Relaxed structures: P63/mmc Zr(0001) on Pnma ZrPtGe(100)

10 cells of Zr(0001) on 3 of ZrPtGe(100), with [5-4-10] along [011]; the film is strained by +3.2% and −2.0% in the plane and −0.6% along its normal. The learned potential PET-MAD placed the film on the substrate, for up to three pairs of terminations. DFT then relaxed up to 6 Å on each side of the interface, with the rest of the substrate held and the rest of the film rigid, and the same atoms of each slab alone.

The interface (Ge24Pt24Zr74), relaxed in r2SCAN+rVV10:
122
Lattice="3.9774 7.6849 0 -7.9549 7.6849 0 0 0 38.4" pbc="T T F"
Zr -4.977 6.164 7.184
Zr -0.999 6.164 7.184
Zr 2.978 6.164 7.184
Zr -6.965 9.081 7.425
Zr -2.988 9.081 7.425
Zr 0.99 9.081 7.425
Pt -2.984 4.449 8.08
Pt 0.993 4.449 8.08
Pt -2.984 12.133 8.08
Ge -0.997 2.982 8.441
Ge -4.974 10.667 8.441
Ge -0.997 10.667 8.441
Ge -6.966 6.823 8.954
Ge -2.988 6.823 8.954
Ge 0.989 6.823 8.954
Pt -4.976 8.267 9.494
Pt -0.998 8.267 9.494
Pt 2.979 8.267 9.494
Zr -4.972 5.241 10.266
Zr -0.995 5.241 10.266
Zr -4.972 12.926 10.266
Zr 0.99 2.471 10.55
Zr -2.987 10.156 10.55
Zr 0.99 10.156 10.55
Pt -6.958 7.189 11.488
Pt -2.98 7.189 11.488
Pt 0.997 7.189 11.488
Ge -2.983 4.774 12.137
Ge 0.994 4.774 12.137
Ge -4.972 8.617 12.075
Ge -0.994 8.617 12.075
Ge 2.983 8.617 12.075
Ge -2.983 12.459 12.137
Pt -0.994 3.349 12.812
Pt -4.972 11.034 12.812
Pt -0.994 11.034 12.812
Zr -4.972 6.282 13.594
Zr -0.994 6.282 13.594
Zr 2.983 6.282 13.594
Zr -6.96 9.088 13.957
Zr -2.983 9.088 13.957
Zr 0.994 9.088 13.957
Pt -2.989 4.327 14.746
Pt 1.006 4.33 14.743
Pt -2.987 12.021 14.774
Ge -0.981 2.893 15.409
Ge -4.966 10.592 15.428
Ge -1.01 10.595 15.423
Ge 0.982 6.749 15.479
Ge -6.943 6.759 15.465
Ge -2.974 6.758 15.475
Pt 2.975 8.14 16.129
Pt -4.922 8.175 16.143
Pt -0.99 8.171 16.132
Zr -1.015 5.241 16.884
Zr -4.954 5.266 16.926
Zr -4.976 12.949 16.925
Zr 1.019 2.369 17.313
Zr 1.008 10.062 17.27
Zr -3 10.149 17.379
Pt -6.862 7.269 18.009
Pt 1.019 7.123 18.085
Pt -2.952 7.312 18.12
Ge -0.89 8.624 18.733
Ge 0.878 4.675 18.775
Ge -2.982 4.848 18.783
Ge 3.037 8.431 18.84
Ge -2.971 12.651 18.91
Ge -4.936 8.608 18.969
Pt -1.172 3.21 19.249
Pt -4.946 11.132 19.378
Pt -1.008 11.089 19.396
Zr -0.99 6.24 20.375
Zr 2.379 5.954 20.621
Zr -4.378 6.414 20.647
Zr 1.122 8.744 20.814
Zr -7.134 7.513 20.968
Zr -2.154 9.057 21.109
Zr 0.324 3.472 21.355
Zr -3.164 3.874 21.439
Zr -2.775 12.013 21.52
Zr -5.014 9.684 21.599
Zr 0.546 6.556 23.249
Zr -2.633 7.117 23.372
Zr -0.847 1.191 23.466
Zr -4.242 13.562 23.639
Zr -4.814 5.032 23.727
Zr -5.755 7.896 23.737
Zr -0.08 9.565 23.654
Zr -1.508 4.228 23.822
Zr 1.601 3.578 23.868
Zr -3.159 10.233 23.889
Zr -0.174 2.932 26.231
Zr -3.356 3.7 26.231
Zr 2.212 5.237 26.231
Zr -0.97 6.006 26.231
Zr -4.152 6.774 26.231
Zr -7.333 7.543 26.231
Zr 1.417 8.311 26.231
Zr -1.765 9.08 26.231
Zr -4.947 9.848 26.231
Zr -2.561 12.154 26.231
Zr -0.812 1.129 28.831
Zr 1.574 3.434 28.831
Zr -1.608 4.202 28.831
Zr -4.79 4.971 28.831
Zr 0.779 6.508 28.831
Zr -2.403 7.276 28.831
Zr -5.585 8.045 28.831
Zr -0.017 9.582 28.831
Zr -3.199 10.35 28.831
Zr -3.994 13.424 28.831
Zr -0.205 2.913 31.245
Zr -3.387 3.682 31.245
Zr 2.181 5.219 31.245
Zr -1.001 5.987 31.245
Zr -4.183 6.756 31.245
Zr -7.365 7.524 31.245
Zr 1.386 8.293 31.245
Zr -1.796 9.061 31.245
Zr -4.978 9.83 31.245
Zr -2.592 12.135 31.245

The strained slab of P63/mmc Zr(0001) alone (Zr50), relaxed in r2SCAN+rVV10:
50
Lattice="3.9774 7.6849 0 -7.9549 7.6849 0 0 0 23.04" pbc="T T F"
Zr -0.16 2.935 6.498
Zr -3.341 3.703 6.498
Zr 2.227 5.24 6.498
Zr -0.955 6.009 6.498
Zr -4.137 6.777 6.498
Zr -7.319 7.546 6.498
Zr 1.431 8.314 6.498
Zr -1.75 9.083 6.498
Zr -4.932 9.851 6.498
Zr -2.546 12.157 6.498
Zr -0.844 1.177 8.897
Zr 1.542 3.483 8.897
Zr -1.64 4.251 8.897
Zr -4.822 5.02 8.897
Zr 0.747 6.557 8.897
Zr -2.435 7.325 8.897
Zr -5.617 8.094 8.897
Zr -0.049 9.631 8.897
Zr -3.231 10.399 8.897
Zr -4.026 13.473 8.897
Zr -0.157 2.977 11.516
Zr -3.339 3.745 11.516
Zr 2.229 5.282 11.516
Zr -0.952 6.051 11.516
Zr -4.134 6.819 11.516
Zr -7.316 7.588 11.516
Zr 1.434 8.356 11.516
Zr -1.748 9.125 11.516
Zr -4.93 9.893 11.516
Zr -2.543 12.199 11.516
Zr -0.795 1.173 14.115
Zr 1.591 3.479 14.115
Zr -1.59 4.247 14.115
Zr -4.772 5.016 14.115
Zr 0.796 6.553 14.115
Zr -2.386 7.321 14.115
Zr -5.568 8.09 14.115
Zr 0 9.627 14.115
Zr -3.182 10.395 14.115
Zr -3.977 13.469 14.115
Zr -0.188 2.958 16.529
Zr -3.37 3.727 16.529
Zr 2.198 5.264 16.529
Zr -0.984 6.032 16.529
Zr -4.166 6.801 16.529
Zr -7.348 7.569 16.529
Zr 1.403 8.338 16.529
Zr -1.779 9.106 16.529
Zr -4.961 9.875 16.529
Zr -2.575 12.18 16.529

The interface (Ge24Pt24Zr74), relaxed in r2SCAN+rVV10:
122
Lattice="3.9774 7.6849 0 -7.9549 7.6849 0 0 0 38.4" pbc="T T F"
Ge -0.992 2.734 7.062
Ge -4.969 10.419 7.062
Ge -0.992 10.419 7.062
Pt -2.984 4.283 7.186
Pt 0.993 4.283 7.186
Pt -2.984 11.968 7.186
Ge -6.961 6.88 7.363
Ge -2.983 6.88 7.363
Ge 0.994 6.88 7.363
Pt -4.973 8.18 8.271
Pt -0.995 8.18 8.271
Pt 2.982 8.18 8.271
Zr -4.969 5.322 8.83
Zr -0.992 5.322 8.83
Zr -4.969 13.007 8.83
Zr 0.994 2.364 9.172
Zr -2.983 10.048 9.172
Zr 0.994 10.048 9.172
Pt -6.958 7.16 10.074
Pt -2.981 7.16 10.074
Pt 0.996 7.16 10.074
Ge -4.971 8.609 10.744
Ge -0.994 8.609 10.744
Ge 2.984 8.609 10.744
Ge -2.983 4.738 10.796
Ge 0.994 4.738 10.796
Ge -2.983 12.423 10.796
Pt -0.993 3.332 11.442
Pt -4.971 11.017 11.442
Pt -0.993 11.017 11.442
Zr -4.972 6.282 12.234
Zr -0.994 6.282 12.234
Zr 2.983 6.282 12.234
Zr -6.96 9.088 12.596
Zr -2.983 9.088 12.596
Zr 0.994 9.088 12.596
Pt -2.983 4.336 13.379
Pt 0.994 4.336 13.379
Pt -2.983 12.021 13.379
Ge -0.999 2.932 14.047
Ge -4.972 10.617 14.047
Ge -0.995 10.612 14.043
Ge -6.964 6.745 14.095
Ge -2.985 6.74 14.116
Ge 0.995 6.736 14.123
Pt -4.975 8.176 14.725
Pt -0.995 8.171 14.739
Pt 2.979 8.18 14.726
Zr -4.992 5.248 15.612
Zr -1.003 5.244 15.619
Zr -4.952 12.936 15.624
Zr 0.993 2.448 15.904
Zr -2.981 10.125 15.905
Zr 0.979 10.138 15.918
Pt -6.964 7.164 16.646
Pt 0.994 7.14 16.696
Pt -3.006 7.161 16.686
Ge -1.023 1.023 17.279
Ge -4.965 8.737 17.295
Ge -1.001 8.674 17.305
Ge -3.03 4.744 17.572
Ge 1.021 4.724 17.596
Ge -2.96 12.366 17.614
Pt -1.022 3.401 18.394
Pt -0.982 11.016 18.464
Pt -4.951 11.091 18.542
Zr -1.005 6.325 18.82
Zr -5.093 6.424 18.841
Zr 3.12 6.396 18.824
Zr -2.995 9.037 19.149
Zr 0.996 9.003 19.146
Zr -6.983 9.13 19.063
Zr -3.175 4.303 20.496
Zr 1.168 4.52 20.542
Zr -2.884 12.026 20.653
Zr -0.893 2.419 21.325
Zr -5.024 9.743 21.438
Zr -1.1 9.675 21.377
Zr -3.751 7.059 21.543
Zr -6.888 7.316 21.511
Zr 1.966 7.373 21.56
Zr -0.898 6.439 21.662
Zr -0.94 12.396 23.381
Zr 1.459 3.396 23.637
Zr -4.034 13.093 23.613
Zr -1.647 4.21 23.725
Zr 0.392 9.489 23.751
Zr -2.993 10.223 23.826
Zr -0.598 0.967 23.913
Zr 0.939 6.385 24.039
Zr -2.171 7.307 24.006
Zr -5.362 7.876 23.963
Zr -0.017 2.766 26.365
Zr -3.199 3.535 26.365
Zr 2.369 5.072 26.365
Zr -0.812 5.84 26.365
Zr -3.994 6.609 26.365
Zr -7.176 7.377 26.365
Zr 1.574 8.146 26.365
Zr -1.608 8.914 26.365
Zr -4.79 9.683 26.365
Zr -2.404 11.988 26.365
Zr -0.655 0.963 28.965
Zr -1.451 4.037 28.965
Zr -4.632 4.805 28.965
Zr 0.936 6.342 28.965
Zr -2.246 7.111 28.965
Zr -5.428 7.879 28.965
Zr 0.14 9.416 28.965
Zr -3.042 10.185 28.965
Zr -6.223 10.953 28.965
Zr -3.837 13.258 28.965
Zr -0.048 2.748 31.378
Zr -3.23 3.516 31.378
Zr 2.338 5.053 31.378
Zr -0.844 5.822 31.378
Zr -4.026 6.59 31.378
Zr -7.208 7.359 31.378
Zr 1.543 8.127 31.378
Zr -1.639 8.896 31.378
Zr -4.821 9.664 31.378
Zr -2.435 11.97 31.378

The interface (Ge24Pt24Zr74), relaxed in r2SCAN+rVV10:
122
Lattice="3.9774 7.6849 0 -7.9549 7.6849 0 0 0 38.4" pbc="T T F"
Zr -6.961 9.085 6.923
Zr -2.984 9.085 6.923
Zr 0.994 9.085 6.923
Ge -0.996 2.871 7.779
Ge -4.973 10.556 7.779
Ge -0.996 10.556 7.779
Pt -2.984 4.299 7.954
Pt 0.993 4.299 7.954
Ge -2.984 6.72 8.002
Ge 0.993 6.72 8.002
Pt -2.984 11.984 7.954
Ge -2.984 14.405 8.002
Pt -4.971 8.134 8.927
Pt -0.994 8.134 8.927
Pt 2.984 8.134 8.927
Zr -4.972 5.329 9.621
Zr -0.995 5.329 9.621
Zr -4.972 13.014 9.621
Zr 0.994 2.375 9.993
Zr -2.984 10.06 9.993
Zr 0.994 10.06 9.993
Pt -6.959 7.194 10.807
Pt -2.981 7.194 10.807
Pt 0.996 7.194 10.807
Ge -2.985 4.757 11.548
Ge 0.993 4.757 11.548
Ge -4.971 8.608 11.481
Ge -0.994 8.608 11.481
Ge 2.984 8.608 11.481
Ge -2.984 12.442 11.548
Pt -0.994 3.349 12.202
Pt -4.972 11.034 12.202
Pt -0.994 11.034 12.202
Zr -4.972 6.282 12.984
Zr -0.994 6.282 12.984
Zr 2.983 6.282 12.984
Zr -6.96 9.088 13.347
Zr -2.983 9.088 13.347
Zr 0.994 9.088 13.347
Pt -2.983 4.336 14.129
Pt 0.994 4.336 14.129
Pt -2.983 12.021 14.129
Ge -0.995 2.914 14.823
Ge -4.984 10.592 14.821
Ge -0.981 10.614 14.831
Ge -6.963 6.771 14.852
Ge -2.983 6.76 14.868
Ge 0.978 6.761 14.86
Pt -4.954 8.191 15.499
Pt -1.019 8.194 15.486
Pt 2.962 8.172 15.534
Zr -4.958 5.274 16.298
Zr -1.005 5.27 16.336
Zr -4.981 12.942 16.253
Zr 0.947 2.402 16.731
Zr -2.979 10.103 16.681
Zr 1.072 10.008 16.754
Pt 1.017 7.192 17.413
Pt -6.945 7.353 17.371
Pt -3.003 7.293 17.465
Ge -0.907 8.596 18.135
Ge -3.089 4.761 18.25
Ge -2.907 12.475 18.172
Ge -4.928 8.836 18.323
Ge 0.912 4.684 18.406
Pt -1.198 3.244 18.741
Pt -1.047 10.973 18.933
Zr 2.989 6.454 19.033
Pt -4.888 11.251 18.987
Ge 0.12 1.25 19.36
Zr -5.037 6.377 19.419
Zr -1.147 6.207 19.501
Zr -2.647 9.108 20.225
Zr 1.055 8.723 20.28
Zr -3.038 12.14 21.148
Zr -3.614 4.005 21.173
Zr -5.609 9.759 21.193
Zr -0.593 3.234 21.374
Zr 1.709 5.354 21.401
Zr -3.782 15.089 21.61
Zr -1.105 6.944 21.976
Zr -4.342 6.983 21.969
Zr -3.544 10.162 23.527
Zr 2.621 8.922 23.68
Zr -0.4 9.643 23.656
Zr 1.162 3.462 23.898
Zr -2.064 4.357 23.881
Zr -1.333 12.569 23.886
Zr -6.053 8.141 24.009
Zr -4.393 13.244 23.956
Zr 0.611 6.567 24.057
Zr -2.655 7.341 24.237
Zr -0.549 2.901 26.462
Zr -3.731 3.669 26.462
Zr 1.837 5.206 26.462
Zr -1.345 5.975 26.462
Zr -4.527 6.743 26.462
Zr -7.709 7.512 26.462
Zr 1.042 8.28 26.462
Zr -2.14 9.049 26.462
Zr -5.322 9.817 26.462
Zr -2.936 12.123 26.462
Zr 1.199 3.403 29.061
Zr -1.983 4.171 29.061
Zr 0.404 6.477 29.061
Zr -2.778 7.245 29.061
Zr -5.96 8.014 29.061
Zr 2.79 8.782 29.061
Zr -0.392 9.551 29.061
Zr -3.574 10.319 29.061
Zr -1.187 12.624 29.061
Zr -4.369 13.393 29.061
Zr -0.581 2.882 31.475
Zr -3.763 3.651 31.475
Zr 1.806 5.188 31.475
Zr -1.376 5.956 31.475
Zr -4.558 6.725 31.475
Zr -7.74 7.493 31.475
Zr 1.01 8.262 31.475
Zr -2.172 9.03 31.475
Zr -5.354 9.799 31.475
Zr -2.967 12.104 31.475
